Relaxed structures: Fd-3m Fe3O4(100) on Amm2 BaTiO3(100)

1 cell of Fe3O4(100) on 2 of BaTiO3(100), with [01-1] along [010]; the film is strained by −3.5% and −3.8% in the plane and +4.0% along its normal. The learned potential PET-MAD placed the film on the substrate, for up to three pairs of terminations. DFT then relaxed up to 6 Å on each side of the interface, with the rest of the substrate held and the rest of the film rigid, and the same atoms of each slab alone.

The interface (10 Ba, 18 Fe, 54 O and 10 Ti atoms), relaxed in r2SCAN+rVV10:
92
Lattice="-4.0028 4.0134 0 -4.024 -4.0134 0 0 0 44.8" pbc="T T F"
O -5.97 -1.949 6.938
O -1.956 -1.949 6.938
Ba -8.022 -0.003 6.986
Ba -4.009 -0.003 6.986
O -3.953 -1.967 8.845
O -5.979 0.068 8.845
O -1.966 0.068 8.845
Ti -6.043 1.973 8.83
O -3.942 2.046 8.845
Ti -2.029 1.973 8.83
O -5.971 -1.951 10.873
O -1.958 -1.951 10.873
Ba -8.021 0.003 10.882
Ba -4.007 0.003 10.882
O -3.937 -1.958 12.843
Ti -2.053 -2.048 12.843
O -5.971 0.081 12.843
O -1.958 0.081 12.843
Ti -2.043 1.965 12.843
O -3.927 2.055 12.843
Ba -4.019 -4.008 14.829
O -5.97 -1.952 14.829
O -1.957 -1.952 14.829
Ba -4.008 0.005 14.829
O -3.937 -1.958 16.815
Ti -2.053 -2.048 16.815
O -5.971 0.081 16.815
O -1.958 0.081 16.815
Ti -2.043 1.965 16.815
O -3.927 2.055 16.815
Ba -4.019 -4.008 18.801
O -5.97 -1.952 18.801
O -1.957 -1.952 18.801
Ba -4.008 0.005 18.801
Ti -2.049 -2.044 20.767
O -3.929 -1.95 20.804
O -5.964 0.089 20.804
O -1.954 0.087 20.774
Ti -2.048 1.959 20.777
O -3.921 2.057 20.775
Ba -7.997 0.026 22.715
O -6.018 -2.001 22.791
O -1.927 -1.919 22.767
Ba -3.994 0.019 22.825
O -4.011 -2.033 24.697
Ti -1.888 -1.878 24.705
O -6.008 0.005 24.686
Ti -5.978 -1.977 24.764
O -1.961 0.052 24.843
O -3.962 2.088 24.849
Fe -7.343 0.624 25.91
O -2.144 -2.127 26.796
O -2.059 1.971 26.787
Fe -2.164 -0.092 27.079
O -4.048 -0.015 27.083
Fe -4.116 1.872 27.078
O -0.224 -0.19 27.288
Fe -5.102 -1.095 28.096
Fe -2.076 -2.037 28.939
O -2.079 -0.074 29.166
O -6.101 -0.018 29.237
O -4.104 1.976 29.175
O -4.066 -2.104 29.273
Fe -0.056 -0.055 29.366
Fe -3.107 0.926 30.33
O -2.171 -2.113 31.316
Fe -6.155 -0.047 31.311
Fe -4.113 -2.036 31.408
O -0.134 -0.051 31.369
O -4.146 -0.054 31.501
O -2.072 1.991 31.466
Fe -1.15 -1.109 32.487
O -4.201 -2.074 33.529
O -6.127 -0.144 33.529
Fe -4.158 -0.106 33.57
O -2.189 -0.068 33.611
O -4.115 1.863 33.611
Fe -2.146 1.901 33.57
Fe -3.162 -3.116 34.653
O -4.12 -0.068 35.695
Fe -2.151 -0.106 35.736
Fe -4.152 1.901 35.736
O -2.184 1.863 35.695
O -2.118 -2.074 35.777
O -0.182 -0.144 35.777
Fe -5.164 -1.109 36.819
O -4.125 -2.15 37.943
Fe -2.156 -2.112 37.902
O -6.202 -0.068 37.943
O -2.113 -0.144 37.861
Fe -0.144 -0.106 37.902
O -4.19 1.939 37.861

The strained slab of Fd-3m Fe3O4(100) alone (18 Fe and 24 O atoms), relaxed in r2SCAN+rVV10:
42
Lattice="-4.0028 4.0134 0 -4.024 -4.0134 0 0 0 25.6" pbc="T T F"
Fe -3.82 -2.678 7.244
O -4.09 -0.387 7.611
O -2.045 1.633 7.597
O -6.103 1.756 7.827
O -4.219 3.637 7.849
Fe -4.054 1.61 7.902
Fe -2.202 -0.264 8.075
Fe -5.219 -1.255 8.862
O -4.223 1.784 9.924
O -2.193 -0.227 10.011
Fe -6.219 1.758 10.02
O -4.195 -2.264 10.114
O -6.205 -0.257 10.062
Fe -4.169 3.783 10.112
Fe -3.232 0.782 11.166
O -2.297 -2.238 12.148
Fe -6.299 -0.191 12.087
O -0.245 -0.202 12.172
Fe -4.273 -2.181 12.288
O -4.298 -0.193 12.311
O -2.216 1.837 12.299
Fe -1.252 -1.249 13.321
O -4.303 -2.214 14.363
O -6.229 -0.284 14.363
Fe -4.26 -0.246 14.404
O -2.291 -0.208 14.445
O -4.217 1.723 14.445
Fe -2.248 1.761 14.404
Fe -3.264 -3.256 15.487
O -4.222 -0.208 16.529
O -2.286 1.723 16.529
O -2.22 -2.214 16.611
O -0.284 -0.284 16.611
Fe -2.253 -0.246 16.57
Fe -4.254 1.761 16.57
Fe -5.266 -1.249 17.653
Fe -2.258 -2.252 18.736
O -2.215 -0.284 18.695
Fe -0.246 -0.246 18.736
O -4.292 1.799 18.695
O -4.227 -2.29 18.777
O -6.304 -0.208 18.777

The interface (10 Ba, 18 Fe, 54 O and 10 Ti atoms), relaxed in r2SCAN+rVV10:
92
Lattice="-4.0028 4.0134 0 -4.024 -4.0134 0 0 0 44.8" pbc="T T F"
O -5.97 -1.949 6.548
O -1.956 -1.949 6.548
Ba -8.022 -0.003 6.595
Ba -4.009 -0.003 6.595
Ti -6.043 1.973 8.44
Ti -2.029 1.973 8.44
O -3.953 -1.967 8.454
O -5.979 0.068 8.454
O -1.966 0.068 8.454
O -3.942 2.046 8.454
O -5.971 -1.951 10.482
O -1.958 -1.951 10.482
Ba -8.021 0.003 10.491
Ba -4.007 0.003 10.491
O -3.937 -1.958 12.452
Ti -2.053 -2.048 12.452
O -5.971 0.081 12.452
O -1.958 0.081 12.452
Ti -2.043 1.965 12.452
O -3.927 2.055 12.452
Ba -4.019 -4.008 14.438
O -5.97 -1.952 14.438
O -1.957 -1.952 14.438
Ba -4.008 0.005 14.438
O -3.937 -1.958 16.424
Ti -2.053 -2.048 16.424
O -5.971 0.081 16.424
O -1.958 0.081 16.424
Ti -2.043 1.965 16.424
O -3.927 2.055 16.424
Ba -4.019 -4.008 18.41
O -5.97 -1.952 18.41
O -1.957 -1.952 18.41
Ba -4.008 0.005 18.41
O -3.925 -1.952 20.399
O -5.964 0.095 20.399
O -1.952 0.091 20.389
Ti -6.068 1.949 20.365
Ti -2.046 1.96 20.411
O -3.921 2.061 20.39
O -5.996 -1.963 22.379
O -1.969 -1.944 22.379
Ba -3.931 0.049 22.41
Ba -4.017 3.984 22.413
O -6.027 0.039 24.241
O -3.992 -1.944 24.263
Ti -6.013 1.854 24.268
Ti -5.781 -1.912 24.385
O -2.007 0.139 24.412
O -4.112 2.066 24.421
O -2.037 -1.938 26.311
O -2.049 2.053 26.339
Fe -2.049 0.057 26.368
Fe -4.023 2.097 26.37
O -0.136 -0.028 26.621
O -3.963 0.164 26.652
Fe -3.069 -2.937 27.508
Fe -4.031 0.056 28.54
O -2.073 0.071 28.581
O -3.975 2.045 28.59
Fe -6.044 -1.927 28.668
O -4.082 -1.921 28.73
O -6.012 0.09 28.703
Fe -1.045 -0.958 29.707
O -6.034 -1.986 30.748
Fe -6.065 0.005 30.727
O -4.093 -0.003 30.727
O -4.023 -3.949 30.873
Fe -4.022 -1.972 30.859
O -2.044 -1.994 30.888
Fe -3.082 1.034 31.89
O -4.056 -2.014 32.932
O -6.133 0.069 32.932
Fe -2.087 -1.976 32.973
O -2.044 -0.007 33.014
Fe -0.075 0.031 32.973
O -4.121 2.075 33.014
Fe -5.094 -0.973 34.056
O -2.049 -1.938 35.098
Fe -2.081 0.031 35.139
O -0.113 -0.007 35.098
Fe -4.083 2.037 35.139
O -4.05 0.069 35.18
O -2.114 1.999 35.18
Fe -3.093 -2.979 36.222
O -4.131 -1.938 37.346
O -6.057 -0.007 37.346
Fe -4.088 0.031 37.305
O -2.119 0.069 37.264
O -4.045 1.999 37.264
Fe -2.076 2.037 37.305
Fe -1.081 -0.973 38.388

The strained slab of Fd-3m Fe3O4(100) alone (18 Fe and 24 O atoms), relaxed in r2SCAN+rVV10:
42
Lattice="-4.0028 4.0134 0 -4.024 -4.0134 0 0 0 25.6" pbc="T T F"
O -1.899 -1.845 6.822
O -0.038 0.011 6.822
Fe -1.957 0.075 6.97
O -3.895 0.167 7.012
O -2.045 2.013 7.01
Fe -3.983 2.106 6.966
Fe -2.978 -2.926 7.823
Fe -5.962 -1.889 8.944
Fe -4.006 0.062 8.945
O -1.986 0.104 9.002
O -3.955 2.079 9
O -3.976 -1.925 9.134
O -5.986 0.091 9.137
Fe -0.968 -0.916 10.143
O -5.967 -1.905 11.109
O -3.99 0.066 11.108
Fe -3.977 -1.923 11.167
Fe -5.981 0.086 11.202
O -3.964 -3.908 11.3
O -1.993 -1.942 11.3
Fe -2.953 1.074 12.279
O -3.927 -1.974 13.321
O -6.004 0.109 13.321
Fe -3.97 -3.942 13.362
Fe -1.958 -1.936 13.362
O -1.915 0.033 13.403
O -3.992 2.116 13.403
Fe -4.965 -0.932 14.445
O -4.008 -3.98 15.487
O -1.92 -1.898 15.487
Fe -1.953 0.071 15.528
Fe -3.954 2.078 15.528
O -6.009 -1.974 15.569
O -3.921 0.109 15.569
Fe -2.964 -2.939 16.611
Fe -5.971 -1.936 17.694
O -4.002 -1.898 17.735
O -5.928 0.033 17.735
Fe -3.959 0.071 17.694
O -1.99 0.109 17.653
O -3.916 2.04 17.653
Fe -0.952 -0.932 18.777
